Relaxed structures from a DFT study of Hf(OEt)4 adsorbed on Si(100)-(2×1), with one OH and one H on each dimer, and every OH on the same side of the row

They can include metastable forms and reference structures, such as a clean host or a free molecule. Learned potentials proposed many of the starting structures, and made any amorphous part.

A slab (C8H68HfO12Si112), relaxed in r2SCAN+rVV10 with the first 64 atoms held:
201
Lattice="15.3747 0 0 0 15.3747 0 0 0 35" pbc="T T F"
H 1.139 0 5.006
H 2.704 0 5.006
H 4.983 0 5.006
H 6.548 0 5.006
H 8.827 0 5.006
H 10.392 0 5.006
H 12.671 0 5.006
H 14.235 0 5.006
H 1.137 3.844 5
H 2.707 3.844 5
H 4.98 3.844 5
H 6.551 3.844 5
H 8.824 3.844 5
H 10.395 3.844 5
H 12.668 3.844 5
H 14.238 3.844 5
H 1.139 7.687 5.006
H 2.704 7.687 5.006
H 4.983 7.687 5.006
H 6.548 7.687 5.006
H 8.827 7.687 5.006
H 10.392 7.687 5.006
H 12.671 7.687 5.006
H 14.235 7.687 5.006
H 1.137 11.531 5
H 2.707 11.531 5
H 4.98 11.531 5
H 6.551 11.531 5
H 8.824 11.531 5
H 10.395 11.531 5
H 12.668 11.531 5
H 14.238 11.531 5
Si 0 0 5.928
Si 3.844 0 5.928
Si 7.687 0 5.928
Si 11.531 0 5.928
Si 0 3.844 5.928
Si 3.844 3.844 5.928
Si 7.687 3.844 5.928
Si 11.531 3.844 5.928
Si 0 7.687 5.928
Si 3.844 7.687 5.928
Si 7.687 7.687 5.928
Si 11.531 7.687 5.928
Si 0 11.531 5.928
Si 3.844 11.531 5.928
Si 7.687 11.531 5.928
Si 11.531 11.531 5.928
Si 0 1.922 7.287
Si 3.844 1.922 7.287
Si 7.687 1.922 7.287
Si 11.531 1.922 7.287
Si 0 5.766 7.287
Si 3.844 5.766 7.287
Si 7.687 5.766 7.287
Si 11.531 5.766 7.287
Si 0 9.609 7.287
Si 3.844 9.609 7.287
Si 7.687 9.609 7.287
Si 11.531 9.609 7.287
Si 0 13.453 7.287
Si 3.844 13.453 7.287
Si 7.687 13.453 7.287
Si 11.531 13.453 7.287
Si 13.455 1.957 8.639
Si 1.92 5.73 8.643
Si 9.608 5.744 8.639
Si 13.455 5.737 8.64
Si 1.916 9.628 8.63
Si 5.767 9.638 8.644
Si 9.611 9.637 8.637
Si 13.452 9.639 8.639
Si 1.922 13.434 8.646
Si 13.457 13.416 8.633
Si 1.926 1.945 8.653
Si 9.602 1.948 8.655
Si 5.767 1.961 8.653
Si 5.768 5.73 8.654
Si 5.772 13.432 8.651
Si 9.599 13.438 8.652
Si 5.779 0.014 9.943
Si 1.916 7.683 9.918
Si 5.762 7.687 9.928
Si 9.6 7.691 9.927
Si 13.446 7.689 9.919
Si 13.469 15.369 9.898
Si 1.947 0.001 9.96
Si 9.56 0.006 9.968
Si 1.896 11.519 10.039
Si 1.927 3.842 10.081
Si 5.768 3.841 10.108
Si 13.465 3.848 10.075
Si 9.613 3.856 10.069
Si 5.77 11.533 10.071
Si 9.618 11.529 10.056
Si 13.452 11.529 10.068
Si 3.834 7.658 11.239
Si 11.525 7.67 11.24
Si 15.366 7.68 11.235
Si 11.539 15.336 11.191
Si 0 15.368 11.249
Si 7.682 7.688 11.255
Si 3.888 15.35 11.292
Si 7.639 0.029 11.356
Si 3.807 11.502 11.409
Si 0.007 3.837 11.484
Si 3.831 3.825 11.5
Si 7.715 3.859 11.492
Si 11.538 3.854 11.456
Si 7.712 11.529 11.452
Si 11.533 11.516 11.459
Si 15.368 11.529 11.463
Si 11.563 1.798 12.627
Si 0.014 1.815 12.742
Si 3.838 5.853 12.747
Si 11.528 5.857 12.737
Si 15.373 5.865 12.723
Si 3.83 9.513 12.68
Si 7.68 9.528 12.727
Si 11.521 9.501 12.714
Si 15.361 9.514 12.711
Si 3.808 13.47 12.693
Si 11.544 13.536 12.695
Si 15.371 13.54 12.724
Si 3.845 1.796 12.768
Si 7.748 1.889 12.839
Si 7.68 5.875 12.75
Si 7.694 13.511 12.751
Si 13.431 1.201 13.909
Si 1.912 6.515 13.923
Si 5.751 6.508 13.94
Si 9.608 6.486 13.949
Si 13.455 6.479 13.938
Si 1.915 8.925 13.917
Si 5.736 8.913 13.917
Si 9.598 8.909 13.949
Si 13.439 8.902 13.939
Si 1.917 14.127 13.947
Si 9.645 14.144 13.929
Si 13.449 14.156 13.926
Si 1.917 1.173 13.998
Si 9.733 1.2 13.96
Si 5.722 13.394 14.028
Si 5.761 2.169 14.103
O 5.469 3.667 14.672
H 5.735 12.123 14.809
H 5.614 14.51 14.996
H 13.459 5.967 15.344
H 1.866 6.082 15.343
H 1.92 13.586 15.34
H 9.712 13.614 15.325
H 13.431 13.646 15.332
O 13.183 1.853 15.433
H 9.617 5.973 15.355
H 5.74 6.153 15.385
O 9.946 1.802 15.499
O 5.585 9.508 15.472
O 1.85 9.566 15.456
O 9.526 9.554 15.484
O 13.332 9.55 15.472
O 1.875 1.68 15.568
O 5.759 1.438 15.663
H 10.874 1.943 15.733
H 2.206 2.588 15.755
H 10.368 9.63 15.943
H 2.7 9.663 15.896
H 7.738 14.878 15.878
H 13.927 1.807 16.041
H 7.755 2.007 15.982
H 6.397 9.546 15.988
H 14.162 9.622 15.955
O 2.967 4.047 16.357
C 6.975 1.426 16.479
Hf 4.812 3.402 16.613
C 7.444 0.03 16.785
H 1.052 4.613 16.797
H 7.414 5.843 17.045
C 1.973 4.349 17.331
H 6.665 14.827 17.282
H 4.257 0.131 17.359
H 8.319 0.089 17.435
H 6.729 1.928 17.425
H 5.447 7.312 17.529
O 5.842 4.658 17.613
H 2.623 6.378 17.64
H 1.773 3.449 17.925
C 6.777 5.661 17.92
O 4.328 2.094 17.964
C 3.958 0.761 18.208
C 2.404 5.487 18.231
H 2.865 0.701 18.273
C 6.084 6.943 18.336
H 6.824 7.71 18.574
H 7.423 5.299 18.728
H 3.301 5.217 18.792
H 1.613 5.729 18.944
H 5.463 6.777 19.218
H 5.679 0.3 19.428
C 4.59 0.255 19.49
H 4.299 14.594 19.681
H 4.275 0.866 20.338

A slab (C8H68HfO12Si112), relaxed in r2SCAN+rVV10 with the first 64 atoms held:
201
Lattice="15.3747 0 0 0 15.3747 0 0 0 35" pbc="T T F"
H 1.139 0 5.006
H 2.704 0 5.006
H 4.983 0 5.006
H 6.548 0 5.006
H 8.827 0 5.006
H 10.392 0 5.006
H 12.671 0 5.006
H 14.235 0 5.006
H 1.137 3.844 5
H 2.707 3.844 5
H 4.98 3.844 5
H 6.551 3.844 5
H 8.824 3.844 5
H 10.395 3.844 5
H 12.668 3.844 5
H 14.238 3.844 5
H 1.139 7.687 5.006
H 2.704 7.687 5.006
H 4.983 7.687 5.006
H 6.548 7.687 5.006
H 8.827 7.687 5.006
H 10.392 7.687 5.006
H 12.671 7.687 5.006
H 14.235 7.687 5.006
H 1.137 11.531 5
H 2.707 11.531 5
H 4.98 11.531 5
H 6.551 11.531 5
H 8.824 11.531 5
H 10.395 11.531 5
H 12.668 11.531 5
H 14.238 11.531 5
Si 0 0 5.928
Si 3.844 0 5.928
Si 7.687 0 5.928
Si 11.531 0 5.928
Si 0 3.844 5.928
Si 3.844 3.844 5.928
Si 7.687 3.844 5.928
Si 11.531 3.844 5.928
Si 0 7.687 5.928
Si 3.844 7.687 5.928
Si 7.687 7.687 5.928
Si 11.531 7.687 5.928
Si 0 11.531 5.928
Si 3.844 11.531 5.928
Si 7.687 11.531 5.928
Si 11.531 11.531 5.928
Si 0 1.922 7.287
Si 3.844 1.922 7.287
Si 7.687 1.922 7.287
Si 11.531 1.922 7.287
Si 0 5.766 7.287
Si 3.844 5.766 7.287
Si 7.687 5.766 7.287
Si 11.531 5.766 7.287
Si 0 9.609 7.287
Si 3.844 9.609 7.287
Si 7.687 9.609 7.287
Si 11.531 9.609 7.287
Si 0 13.453 7.287
Si 3.844 13.453 7.287
Si 7.687 13.453 7.287
Si 11.531 13.453 7.287
Si 1.925 1.953 8.648
Si 5.762 1.954 8.647
Si 9.612 1.957 8.642
Si 13.451 1.956 8.644
Si 1.926 5.732 8.647
Si 5.762 5.733 8.647
Si 9.611 5.734 8.645
Si 13.45 5.735 8.644
Si 1.923 9.64 8.644
Si 5.764 9.641 8.644
Si 9.611 9.64 8.641
Si 13.451 9.642 8.642
Si 1.929 13.425 8.645
Si 5.759 13.427 8.645
Si 9.614 13.424 8.642
Si 13.447 13.423 8.642
Si 1.939 0.002 9.931
Si 5.743 0.004 9.931
Si 9.627 0.005 9.917
Si 13.437 0.001 9.919
Si 1.92 7.687 9.923
Si 5.762 7.687 9.923
Si 9.609 7.689 9.921
Si 13.449 7.689 9.921
Si 1.932 3.841 10.09
Si 5.753 3.842 10.089
Si 9.616 3.844 10.083
Si 13.447 3.845 10.082
Si 1.923 11.532 10.077
Si 5.764 11.533 10.076
Si 9.616 11.529 10.072
Si 13.45 11.532 10.075
Si 3.841 7.674 11.245
Si 7.686 7.673 11.239
Si 11.529 7.677 11.244
Si 15.37 7.674 11.241
Si 7.69 15.347 11.2
Si 15.37 15.341 11.205
Si 3.841 0.01 11.299
Si 11.531 0.008 11.272
Si 0.001 3.841 11.466
Si 3.844 3.824 11.518
Si 7.685 3.845 11.465
Si 11.532 3.833 11.497
Si 3.844 11.536 11.477
Si 7.694 11.519 11.459
Si 11.532 11.531 11.478
Si 15.372 11.527 11.468
Si 7.682 1.799 12.661
Si 15.369 1.795 12.653
Si 3.841 5.861 12.744
Si 7.691 5.856 12.729
Si 11.532 5.86 12.734
Si 15.371 5.856 12.729
Si 3.838 9.511 12.714
Si 7.683 9.505 12.715
Si 11.524 9.507 12.722
Si 15.363 9.509 12.713
Si -0.001 13.543 12.713
Si 7.697 13.539 12.691
Si 11.537 13.546 12.739
Si 3.823 1.824 12.836
Si 11.531 1.828 12.789
Si 3.839 13.538 12.758
Si 5.811 1.158 13.937
Si 9.556 1.197 13.939
Si 1.911 6.502 13.935
Si 5.773 6.487 13.936
Si 9.61 6.477 13.944
Si 13.454 6.478 13.945
Si 1.909 8.919 13.934
Si 5.755 8.909 13.941
Si 9.596 8.9 13.945
Si 13.442 8.901 13.946
Si 5.794 14.118 13.935
Si 9.602 14.151 13.932
Si 13.464 14.163 13.941
Si 1.833 1.205 13.994
Si 13.495 1.212 13.955
Si 1.903 14.157 13.951
H 5.796 5.981 15.341
H 9.604 5.961 15.348
H 13.455 5.963 15.348
H 1.843 13.603 15.335
H 5.894 13.564 15.311
H 9.574 13.636 15.336
H 13.476 13.636 15.34
H 1.882 6.029 15.351
O 5.992 1.748 15.52
O 1.524 1.817 15.489
O 9.263 1.836 15.456
O 13.588 1.847 15.486
O 9.488 9.549 15.477
O 13.345 9.549 15.478
O 1.819 9.564 15.469
O 5.658 9.553 15.476
H 3.78 4.346 15.648
H 6.912 1.842 15.831
H 14.494 1.943 15.811
H 2.656 9.641 15.937
H 6.493 9.638 15.947
H 2.308 2.083 16.05
H 10.315 9.611 15.965
H 14.176 9.622 15.957
H 9.938 1.72 16.13
H 3.829 13.112 16.465
C 3.547 4.071 16.687
O 3.595 2.664 16.815
H 2.521 4.402 16.885
O 4.408 15 16.974
H 5.545 4.456 17.414
C 4.022 13.705 17.367
H 4.453 5.836 17.541
Hf 4.92 1.389 17.586
C 4.515 4.75 17.635
H 1.963 14.228 17.715
H 4.852 13.22 17.897
O 6.821 1.747 17.955
H 8.744 3.564 18.102
C 2.785 13.739 18.242
H 2.472 12.726 18.505
H 4.289 4.48 18.67
H 8.539 1.188 18.911
C 7.717 1.909 19.025
C 8.269 3.321 19.055
H 1.646 1.438 19.245
H 7.466 4.041 19.227
H 2.983 14.292 19.162
O 4.323 1.396 19.412
H 2.228 3.09 19.474
H 9.008 3.433 19.852
H 7.213 1.68 19.974
C 2.091 2.126 19.968
C 3.419 1.585 20.464
H 1.394 2.256 20.798
H 3.267 0.628 20.979
H 3.86 2.275 21.195

A slab (C8H68HfO12Si112), relaxed in r2SCAN+rVV10 with the first 64 atoms held:
201
Lattice="15.3747 0 0 0 15.3747 0 0 0 35" pbc="T T F"
H 1.139 0 5.006
H 2.704 0 5.006
H 4.983 0 5.006
H 6.548 0 5.006
H 8.827 0 5.006
H 10.392 0 5.006
H 12.671 0 5.006
H 14.235 0 5.006
H 1.137 3.844 5
H 2.707 3.844 5
H 4.98 3.844 5
H 6.551 3.844 5
H 8.824 3.844 5
H 10.395 3.844 5
H 12.668 3.844 5
H 14.238 3.844 5
H 1.139 7.687 5.006
H 2.704 7.687 5.006
H 4.983 7.687 5.006
H 6.548 7.687 5.006
H 8.827 7.687 5.006
H 10.392 7.687 5.006
H 12.671 7.687 5.006
H 14.235 7.687 5.006
H 1.137 11.531 5
H 2.707 11.531 5
H 4.98 11.531 5
H 6.551 11.531 5
H 8.824 11.531 5
H 10.395 11.531 5
H 12.668 11.531 5
H 14.238 11.531 5
Si 0 0 5.928
Si 3.844 0 5.928
Si 7.687 0 5.928
Si 11.531 0 5.928
Si 0 3.844 5.928
Si 3.844 3.844 5.928
Si 7.687 3.844 5.928
Si 11.531 3.844 5.928
Si 0 7.687 5.928
Si 3.844 7.687 5.928
Si 7.687 7.687 5.928
Si 11.531 7.687 5.928
Si 0 11.531 5.928
Si 3.844 11.531 5.928
Si 7.687 11.531 5.928
Si 11.531 11.531 5.928
Si 0 1.922 7.287
Si 3.844 1.922 7.287
Si 7.687 1.922 7.287
Si 11.531 1.922 7.287
Si 0 5.766 7.287
Si 3.844 5.766 7.287
Si 7.687 5.766 7.287
Si 11.531 5.766 7.287
Si 0 9.609 7.287
Si 3.844 9.609 7.287
Si 7.687 9.609 7.287
Si 11.531 9.609 7.287
Si 0 13.453 7.287
Si 3.844 13.453 7.287
Si 7.687 13.453 7.287
Si 11.531 13.453 7.287
Si 5.766 1.949 8.643
Si 1.922 1.954 8.643
Si 9.608 1.952 8.641
Si 13.452 1.953 8.64
Si 1.922 5.746 8.648
Si 5.766 5.738 8.642
Si 9.608 5.736 8.637
Si 13.455 5.741 8.642
Si 1.922 9.644 8.65
Si 5.764 9.642 8.647
Si 9.61 9.641 8.644
Si 13.454 9.644 8.646
Si 5.766 13.416 8.647
Si 9.606 13.418 8.64
Si 13.458 13.419 8.647
Si 1.918 13.419 8.651
Si 1.911 0.002 9.926
Si 13.46 0.002 9.92
Si 1.925 7.697 9.939
Si 5.759 7.69 9.926
Si 9.616 7.685 9.916
Si 13.456 7.693 9.926
Si 5.769 15.369 9.924
Si 9.596 15.37 9.914
Si 1.92 3.847 10.072
Si 5.775 3.843 10.069
Si 9.602 3.846 10.068
Si 13.454 3.845 10.066
Si 1.921 11.529 10.098
Si 5.757 11.529 10.093
Si 9.613 11.531 10.082
Si 13.459 11.53 10.091
Si 7.692 7.664 11.226
Si 11.532 7.676 11.243
Si 3.841 15.339 11.23
Si 11.524 15.341 11.212
Si 15.37 0.013 11.265
Si 3.848 7.687 11.266
Si 15.372 7.692 11.256
Si 7.686 15.369 11.257
Si 11.526 3.85 11.448
Si 3.853 3.846 11.451
Si 7.689 3.837 11.479
Si 15.37 3.839 11.467
Si 0.001 11.518 11.505
Si 3.838 11.51 11.51
Si 7.69 11.527 11.475
Si 11.535 11.517 11.485
Si 11.506 1.813 12.646
Si 3.843 1.815 12.665
Si 7.684 1.825 12.749
Si 3.855 5.844 12.724
Si 15.367 5.849 12.711
Si 7.689 5.855 12.725
Si 11.532 5.851 12.723
Si 7.692 9.492 12.694
Si 11.544 9.496 12.736
Si 7.69 13.543 12.737
Si 11.529 13.543 12.728
Si 15.371 13.557 12.737
Si 15.364 1.849 12.763
Si 0.008 9.498 12.774
Si 3.837 9.495 12.789
Si 3.837 13.54 12.752
Si 1.948 1.25 13.938
Si 5.73 1.217 13.933
Si 9.628 1.218 13.94
Si 13.386 1.243 13.917
Si 1.919 6.406 13.925
Si 13.453 6.449 13.939
Si 5.772 6.467 13.944
Si 9.612 6.469 13.934
Si 9.601 8.891 13.93
Si 1.91 14.21 13.94
Si 5.769 14.17 13.945
Si 9.614 14.169 13.943
Si 13.448 14.2 13.928
Si 1.915 8.804 14.008
Si 5.797 8.89 13.957
Si 13.453 8.863 13.989
H 1.914 5.872 15.32
H 5.781 5.938 15.343
H 13.452 5.914 15.334
H 9.61 5.957 15.338
H 9.623 13.655 15.348
H 13.457 13.732 15.344
O 13.101 1.905 15.425
H 5.785 13.671 15.356
H 1.868 13.762 15.365
O 2.026 1.876 15.481
O 5.533 1.871 15.459
O 9.658 1.868 15.471
O 5.857 9.535 15.491
O 9.464 9.533 15.469
O 1.883 9.132 15.614
O 13.36 9.327 15.569
H 3.889 11.327 15.655
H 10.545 2.005 15.825
H 2.922 2.067 15.782
H 6.745 9.594 15.861
H 1.95 10.061 15.933
H 13.876 10.089 15.903
H 6.323 1.93 16.005
H 10.263 9.483 16.005
H 13.81 1.825 16.07
H 12.315 11.754 16.29
H 15.228 0.241 16.47
H 3.675 12.853 16.519
C 3.51 11.773 16.582
O 2.104 11.53 16.651
O 14.274 11.544 16.86
C 12.92 11.857 17.197
C 15.172 0.574 17.51
H 15.356 1.652 17.541
H 12.858 12.907 17.506
H 5.291 11.372 17.708
H 4.074 10.097 17.805
C 4.22 11.177 17.776
Hf 0.581 11.996 17.782
H 1.846 0.092 17.93
H 14.173 0.359 17.897
H 12.457 9.902 17.969
H 1.326 8.636 18.221
C 12.402 10.944 18.289
O 0.654 13.838 18.258
C 0.851 15.226 18.321
H 14.946 8.703 18.433
H 11.363 11.187 18.521
H 3.845 11.613 18.706
C 0.523 8.599 18.961
H 12.991 11.055 19.202
H 0.815 0.166 19.369
H 0.544 7.616 19.435
O 0.662 10.974 19.399
C 0.686 9.695 19.995
H 1.635 9.582 20.53
H 15.258 9.648 20.739

A slab (C8H68HfO12Si112), relaxed in r2SCAN+rVV10 with the first 64 atoms held:
201
Lattice="15.3747 0 0 0 15.3747 0 0 0 35" pbc="T T F"
H 1.139 0 5.006
H 2.704 0 5.006
H 4.983 0 5.006
H 6.548 0 5.006
H 8.827 0 5.006
H 10.392 0 5.006
H 12.671 0 5.006
H 14.235 0 5.006
H 1.137 3.844 5
H 2.707 3.844 5
H 4.98 3.844 5
H 6.551 3.844 5
H 8.824 3.844 5
H 10.395 3.844 5
H 12.668 3.844 5
H 14.238 3.844 5
H 1.139 7.687 5.006
H 2.704 7.687 5.006
H 4.983 7.687 5.006
H 6.548 7.687 5.006
H 8.827 7.687 5.006
H 10.392 7.687 5.006
H 12.671 7.687 5.006
H 14.235 7.687 5.006
H 1.137 11.531 5
H 2.707 11.531 5
H 4.98 11.531 5
H 6.551 11.531 5
H 8.824 11.531 5
H 10.395 11.531 5
H 12.668 11.531 5
H 14.238 11.531 5
Si 0 0 5.928
Si 3.844 0 5.928
Si 7.687 0 5.928
Si 11.531 0 5.928
Si 0 3.844 5.928
Si 3.844 3.844 5.928
Si 7.687 3.844 5.928
Si 11.531 3.844 5.928
Si 0 7.687 5.928
Si 3.844 7.687 5.928
Si 7.687 7.687 5.928
Si 11.531 7.687 5.928
Si 0 11.531 5.928
Si 3.844 11.531 5.928
Si 7.687 11.531 5.928
Si 11.531 11.531 5.928
Si 0 1.922 7.287
Si 3.844 1.922 7.287
Si 7.687 1.922 7.287
Si 11.531 1.922 7.287
Si 0 5.766 7.287
Si 3.844 5.766 7.287
Si 7.687 5.766 7.287
Si 11.531 5.766 7.287
Si 0 9.609 7.287
Si 3.844 9.609 7.287
Si 7.687 9.609 7.287
Si 11.531 9.609 7.287
Si 0 13.453 7.287
Si 3.844 13.453 7.287
Si 7.687 13.453 7.287
Si 11.531 13.453 7.287
Si 1.921 1.959 8.644
Si 5.768 1.954 8.647
Si 9.607 1.954 8.648
Si 13.454 1.956 8.645
Si 1.92 5.735 8.645
Si 5.767 5.733 8.647
Si 9.608 5.734 8.645
Si 13.455 5.732 8.647
Si 1.921 9.638 8.641
Si 5.768 9.639 8.643
Si 9.608 9.644 8.645
Si 13.452 9.637 8.641
Si 1.918 13.425 8.64
Si 5.769 13.425 8.643
Si 9.607 13.425 8.643
Si 13.456 13.425 8.644
Si 1.909 0.005 9.916
Si 5.774 0.001 9.928
Si 9.601 0 9.928
Si 13.461 0.006 9.923
Si 1.921 7.687 9.925
Si 5.764 7.687 9.924
Si 9.61 7.689 9.922
Si 13.452 7.686 9.924
Si 1.919 3.848 10.086
Si 5.767 3.842 10.089
Si 9.607 3.844 10.086
Si 13.462 3.841 10.089
Si 1.916 11.53 10.067
Si 5.772 11.531 10.073
Si 9.61 11.536 10.079
Si 13.45 11.527 10.069
Si -0.001 7.672 11.245
Si 3.843 7.672 11.247
Si 7.688 7.679 11.241
Si 11.53 7.672 11.245
Si 3.836 15.364 11.217
Si 11.533 15.351 11.227
Si 0 0.003 11.261
Si 7.687 15.365 11.272
Si 3.843 11.521 11.449
Si 0.007 3.826 11.503
Si 3.841 3.843 11.482
Si 7.687 3.836 11.496
Si 11.534 3.842 11.477
Si 7.689 11.543 11.48
Si 11.534 11.526 11.47
Si 15.369 11.522 11.463
Si 3.809 1.808 12.7
Si 11.536 1.807 12.696
Si 0.004 5.857 12.738
Si 3.847 5.861 12.748
Si 7.691 5.867 12.737
Si 11.533 5.857 12.738
Si 3.833 9.514 12.71
Si 7.69 9.517 12.711
Si 11.526 9.506 12.719
Si 15.367 9.506 12.718
Si 3.829 13.534 12.686
Si 11.524 13.539 12.72
Si 15.366 13.533 12.712
Si 0.016 1.812 12.784
Si 7.7 1.818 12.767
Si 7.694 13.543 12.77
Si 5.727 1.177 13.899
Si 13.429 1.194 13.948
Si 5.774 6.529 13.938
Si 9.613 6.484 13.949
Si 13.456 6.478 13.947
Si 1.912 8.91 13.944
Si 5.759 8.945 13.933
Si 9.6 8.908 13.947
Si 13.443 8.901 13.946
Si 1.92 14.108 13.913
Si 5.727 14.147 13.923
Si 13.45 14.146 13.931
Si 1.938 1.147 14.002
Si 9.643 1.187 13.95
Si 1.923 6.486 13.952
Si 9.626 14.145 13.973
H 5.702 3.68 14.806
H 1.925 13.521 15.283
H 5.62 13.634 15.33
H 13.448 13.628 15.333
H 1.921 5.976 15.357
H 9.607 5.968 15.352
H 13.454 5.965 15.351
H 5.797 6.066 15.358
H 9.702 13.599 15.356
O 5.596 1.731 15.498
O 9.654 1.823 15.502
O 13.242 1.826 15.482
O 1.815 9.562 15.474
O 5.665 9.604 15.461
O 9.493 9.563 15.475
O 13.342 9.552 15.476
O 1.984 1.649 15.567
C 5.69 3.158 15.771
H 10.533 1.924 15.886
H 2.648 9.645 15.95
H 6.504 9.781 15.9
H 14.029 1.833 16.036
H 14.171 9.622 15.959
H 10.323 9.656 15.954
H 2.72 1.193 16.071
H 3.583 3.459 16.1
O 7.56 15.284 16.1
H 8.256 0.576 16.178
H 6.655 3.328 16.258
H 7.333 12.152 16.367
C 4.53 3.61 16.619
O 3.812 0.148 16.808
H 4.642 4.672 16.845
Hf 5.85 0.104 17.128
H 1.918 14.839 17.21
C 7.415 11.99 17.445
H 4.509 3.057 17.558
H 7.637 10.935 17.629
C 2.923 14.789 17.646
H 3.217 13.732 17.665
H 5.291 11.814 17.769
H 8.259 12.583 17.801
O 5.865 13.761 17.99
H 8.645 2.553 18.229
C 6.137 12.398 18.155
O 6.249 1.395 18.48
H 2.614 1.03 19.038
H 8.847 0.983 19.019
C 2.893 15.349 19.056
C 8.478 2.002 19.157
H 6.217 12.181 19.228
C 7.002 1.986 19.504
H 3.872 15.26 19.533
H 6.637 3.009 19.66
H 2.167 14.809 19.669
H 9.058 2.476 19.951
H 6.835 1.435 20.438

A slab (H48O8Si112), relaxed in r2SCAN+rVV10 with the first 64 atoms held:
168
Lattice="15.3747 0 0 0 15.3747 0 0 0 28" pbc="T T F"
H 1.139 0 5.006
H 2.704 0 5.006
H 4.983 0 5.006
H 6.548 0 5.006
H 8.827 0 5.006
H 10.392 0 5.006
H 12.671 0 5.006
H 14.235 0 5.006
H 1.137 3.844 5
H 2.707 3.844 5
H 4.98 3.844 5
H 6.551 3.844 5
H 8.824 3.844 5
H 10.395 3.844 5
H 12.668 3.844 5
H 14.238 3.844 5
H 1.139 7.687 5.006
H 2.704 7.687 5.006
H 4.983 7.687 5.006
H 6.548 7.687 5.006
H 8.827 7.687 5.006
H 10.392 7.687 5.006
H 12.671 7.687 5.006
H 14.235 7.687 5.006
H 1.137 11.531 5
H 2.707 11.531 5
H 4.98 11.531 5
H 6.551 11.531 5
H 8.824 11.531 5
H 10.395 11.531 5
H 12.668 11.531 5
H 14.238 11.531 5
Si 0 0 5.928
Si 3.844 0 5.928
Si 7.687 0 5.928
Si 11.531 0 5.928
Si 0 3.844 5.928
Si 3.844 3.844 5.928
Si 7.687 3.844 5.928
Si 11.531 3.844 5.928
Si 0 7.687 5.928
Si 3.844 7.687 5.928
Si 7.687 7.687 5.928
Si 11.531 7.687 5.928
Si 0 11.531 5.928
Si 3.844 11.531 5.928
Si 7.687 11.531 5.928
Si 11.531 11.531 5.928
Si 0 1.922 7.287
Si 3.844 1.922 7.287
Si 7.687 1.922 7.287
Si 11.531 1.922 7.287
Si 0 5.766 7.287
Si 3.844 5.766 7.287
Si 7.687 5.766 7.287
Si 11.531 5.766 7.287
Si 0 9.609 7.287
Si 3.844 9.609 7.287
Si 7.687 9.609 7.287
Si 11.531 9.609 7.287
Si 0 13.453 7.287
Si 3.844 13.453 7.287
Si 7.687 13.453 7.287
Si 11.531 13.453 7.287
Si 1.922 1.949 8.646
Si 5.768 1.956 8.643
Si 13.454 1.955 8.647
Si 1.915 5.743 8.635
Si 5.77 5.737 8.642
Si 9.607 5.736 8.644
Si 13.455 5.735 8.646
Si 1.919 9.636 8.64
Si 5.766 9.638 8.644
Si 9.611 9.637 8.64
Si 13.454 9.644 8.646
Si 1.916 13.421 8.642
Si 5.775 13.417 8.641
Si 13.459 13.427 8.649
Si 9.605 1.949 8.652
Si 9.601 13.434 8.654
Si 13.47 0.006 9.932
Si 1.918 7.688 9.923
Si 5.764 7.686 9.925
Si 9.609 7.688 9.924
Si 13.451 7.69 9.923
Si 1.915 15.368 9.931
Si 5.793 15.372 9.913
Si 9.578 0.008 9.96
Si 5.776 3.847 10.076
Si 9.609 3.845 10.079
Si 13.459 3.844 10.085
Si 1.896 3.855 10.06
Si 1.91 11.525 10.069
Si 5.769 11.529 10.078
Si 9.622 11.528 10.069
Si 13.458 11.535 10.085
Si 3.839 7.662 11.242
Si 7.686 7.674 11.243
Si 11.529 7.672 11.244
Si 15.371 7.679 11.244
Si 3.873 15.318 11.2
Si 11.532 15.347 11.225
Si 0.009 0.016 11.287
Si 7.652 0.027 11.324
Si 3.825 3.867 11.419
Si 0 3.834 11.499
Si 7.696 3.841 11.492
Si 11.532 3.845 11.47
Si 0.004 11.534 11.488
Si 3.831 11.501 11.454
Si 7.705 11.511 11.46
Si 11.535 11.525 11.48
Si 3.791 1.812 12.569
Si 11.528 1.805 12.676
Si 3.841 5.847 12.736
Si 0.001 5.862 12.732
Si 7.689 5.862 12.736
Si 11.531 5.856 12.736
Si 3.833 9.492 12.717
Si 7.684 9.5 12.724
Si 11.525 9.501 12.722
Si 15.369 9.506 12.726
Si 3.809 13.51 12.703
Si 7.73 13.514 12.729
Si 11.538 13.545 12.732
Si 0.014 1.837 12.807
Si 7.699 1.866 12.839
Si 0.01 13.554 12.75
Si 13.411 1.213 13.95
Si 1.922 6.468 13.948
Si 5.765 6.465 13.949
Si 9.611 6.473 13.95
Si 13.455 6.475 13.945
Si 5.751 8.891 13.942
Si 13.442 8.898 13.95
Si 1.997 1.243 13.97
Si 9.664 1.222 13.997
Si 5.615 1.846 14.019
Si 1.911 8.891 13.95
Si 9.601 8.896 13.951
Si 5.762 13.77 13.966
Si 1.931 14.186 13.961
Si 9.63 14.166 13.964
Si 13.455 14.165 13.95
H 5.764 15.27 14.33
H 1.92 5.95 15.348
H 13.455 5.958 15.347
H 5.74 13.088 15.289
O 5.228 2.313 15.44
H 5.764 5.955 15.351
H 9.61 5.956 15.351
H 1.96 13.644 15.352
H 9.632 13.626 15.356
H 13.442 13.651 15.353
O 2.247 1.901 15.459
O 9.769 1.851 15.521
O 13.16 1.854 15.471
O 1.81 9.544 15.478
O 5.634 9.549 15.467
O 13.331 9.547 15.478
O 9.493 9.55 15.477
H 3.189 2.1 15.644
H 10.666 1.954 15.86
H 2.628 9.572 15.983
H 6.441 9.557 15.991
H 10.312 9.591 15.981
H 14.149 9.589 15.983
H 13.896 1.828 16.089

The free adsorbate (C8H20HfO4), relaxed in r2SCAN+rVV10:
33
C8H20HfO4
Hf 0.043 -0.224 -0.365
C 0.209 -1.991 3.047
C -0.469 -2.596 1.832
O -0.386 -1.746 0.725
H 0.138 -2.662 3.905
H 1.264 -1.803 2.84
H -0.261 -1.041 3.309
H -0.003 -3.557 1.58
H -1.525 -2.797 2.05
C 0.715 3.333 1.351
C 1.592 2.097 1.405
O 1.022 1.037 0.694
H -0.268 3.121 1.775
H 0.58 3.659 0.319
H 1.168 4.151 1.916
H 1.743 1.787 2.446
H 2.582 2.318 0.986
C 1.7 -3.054 -2.437
C 1.792 -1.582 -2.79
O 1.122 -0.79 -1.852
H 2.143 -3.239 -1.457
H 0.658 -3.375 -2.407
H 2.228 -3.662 -3.176
H 1.359 -1.404 -3.782
H 2.843 -1.269 -2.835
C -2.823 2.623 -0.843
C -2.729 1.234 -1.446
O -1.579 0.572 -1.01
H -2.855 2.563 0.246
H -1.956 3.221 -1.128
H -3.725 3.132 -1.188
H -3.61 0.643 -1.168
H -2.714 1.299 -2.541
